Relaxed structures from a DFT study of a free-standing 1.64 nm diameter [100] nanowire of TaAs (I41md); 42 atoms per repeat

They can include metastable forms, forms that only their symmetry keeps from distorting, and reference structures, such as a clean host or a free molecule. Many lattices were held, and may come from another functional.

A wire (21 As and 21 Ta atoms), relaxed in PBEsol:
42
Lattice="3.4446 0 0 0 27.7 0 0 -13.85 23.9889" pbc="T F F"
Ta 1.722 8.144 6.14
Ta 1.722 4.391 6.166
Ta 1.722 11.981 6.248
As 0 6.275 6.319
As 0 10.037 6.415
As 0 2.526 6.711
As 0 13.754 6.781
Ta 0 8.176 8.409
Ta 0 4.604 8.452
Ta 0 11.652 8.567
Ta 0 1.224 8.966
As 1.722 6.412 9.418
As 1.722 9.885 9.467
As 1.722 3.011 9.567
As 1.722 13.42 9.557
As 1.722 -0.575 9.717
Ta 0 6.428 11.387
Ta 0 9.817 11.41
Ta 0 3.049 11.479
Ta 0 13.311 11.548
Ta 0 -0.356 11.756
As 1.722 11.511 12.322
As 1.722 1.434 12.428
As 1.722 4.753 12.411
As 1.722 8.133 12.367
As 1.722 15.136 12.635
Ta 1.722 -0.404 14
Ta 1.722 13.191 14.118
Ta 1.722 6.453 14.334
Ta 1.722 9.873 14.373
Ta 1.722 3.01 14.454
As 0 4.777 15.317
As 0 8.127 15.296
As 0 1.074 15.368
As 0 11.702 15.399
Ta 1.722 2.092 17.089
Ta 1.722 10.728 17.092
Ta 1.722 8.001 17.25
Ta 1.722 4.836 17.259
As 0 6.428 18.48
As 0 3.195 18.643
As 0 9.632 18.654

A wire (21 As and 21 Ta atoms), relaxed in r2SCAN:
42
Lattice="3.4446 0 0 0 27.7 0 0 -13.85 23.9889" pbc="T F F"
Ta 1.722 4.338 6.047
Ta 1.722 12.001 6.133
As 0 6.208 6.198
Ta 1.722 8.113 6.175
As 0 10.05 6.359
As 0 13.762 6.604
As 0 2.504 6.671
Ta 0 4.588 8.413
Ta 0 8.2 8.401
Ta 0 11.749 8.523
Ta 0 1.209 8.952
As 1.722 6.407 9.391
As 1.722 9.957 9.439
As 1.722 3.012 9.554
As 1.722 13.498 9.564
As 1.722 -0.608 9.666
Ta 0 6.429 11.383
Ta 0 9.84 11.399
Ta 0 3.029 11.478
Ta 0 13.361 11.573
Ta 0 -0.39 11.74
As 1.722 11.53 12.338
As 1.722 1.412 12.446
As 1.722 4.747 12.426
As 1.722 8.144 12.379
As 1.722 15.186 12.681
Ta 1.722 -0.46 13.974
Ta 1.722 13.217 14.124
Ta 1.722 6.452 14.368
Ta 1.722 9.898 14.408
Ta 1.722 2.977 14.483
As 0 8.135 15.349
As 0 1.018 15.404
As 0 4.758 15.365
As 0 11.743 15.45
Ta 1.722 2.044 17.143
Ta 1.722 10.755 17.154
Ta 1.722 4.801 17.325
Ta 1.722 8.016 17.322
As 0 6.415 18.53
As 0 3.112 18.707
As 0 9.69 18.726

A wire (21 As and 21 Ta atoms, net moment 0.7 μB), relaxed in r2SCAN:
42
Lattice="3.4446 0 0 0 27.7 0 0 -13.85 23.9889" pbc="T F F"
Ta 1.722 4.339 6.048
Ta 1.722 12.001 6.132
As 0 6.208 6.198
Ta 1.722 8.113 6.174
As 0 10.049 6.36
As 0 13.762 6.605
As 0 2.503 6.67
Ta 0 4.588 8.412
Ta 0 8.2 8.401
Ta 0 11.748 8.523
Ta 0 1.209 8.95
As 1.722 6.407 9.391
As 1.722 9.958 9.439
As 1.722 3.011 9.554
As 1.722 13.498 9.564
As 1.722 -0.608 9.667
Ta 0 6.429 11.383
Ta 0 9.84 11.399
Ta 0 3.03 11.478
Ta 0 13.362 11.573
Ta 0 -0.39 11.741
As 1.722 11.53 12.338
As 1.722 1.413 12.446
As 1.722 4.747 12.427
As 1.722 8.144 12.38
As 1.722 15.187 12.681
Ta 1.722 -0.46 13.974
Ta 1.722 13.219 14.126
Ta 1.722 6.452 14.368
Ta 1.722 9.897 14.409
Ta 1.722 2.977 14.483
As 0 8.135 15.349
As 0 1.018 15.404
As 0 4.758 15.365
As 0 11.743 15.45
Ta 1.722 2.044 17.142
Ta 1.722 10.756 17.154
Ta 1.722 4.801 17.325
Ta 1.722 8.016 17.322
As 0 6.415 18.53
As 0 3.112 18.707
As 0 9.69 18.726
